Relaxed point defects in BaLa2Cu2O6 (I4/mmm)

Each is one defect in a periodic cell, named by the atoms that it adds and removes. Nearby atoms may have rearranged, and its site needn't be the most stable one. Unless it was free, the lattice is the bulk crystal's, which may come from another functional.

One interstitial O atom (Ba2Cu4La4O13), relaxed in r2SCAN with the lattice free:
23
Lattice="-1.9492 -1.9464 -10.3025 -1.9398 5.8354 10.3014 7.7937 7.7881 20.605" pbc="T T T"
La -0.019 -0.012 -3.664
Cu -1.948 1.977 -1.945
Ba 0.017 0.026 0.026
O -1.91 1.988 0.026
O 0.083 1.956 2.1
O -1.906 3.951 2.17
La 0.09 3.874 3.744
O 1.938 2.228 4.37
O -0.095 3.925 6.205
O 2.002 3.939 8.184
Cu 3.885 3.926 8.255
O 0.007 5.927 8.254
Ba 1.967 5.862 10.328
O 3.904 5.781 12.315
Cu 0.031 7.78 12.402
O 1.917 7.768 12.404
La 5.824 5.832 14.019
O 3.925 7.695 14.452
O 2.228 9.729 16.286
La 3.875 7.881 16.912
O 5.822 7.759 18.555
O 3.835 9.746 18.645
Cu 5.873 9.738 22.601
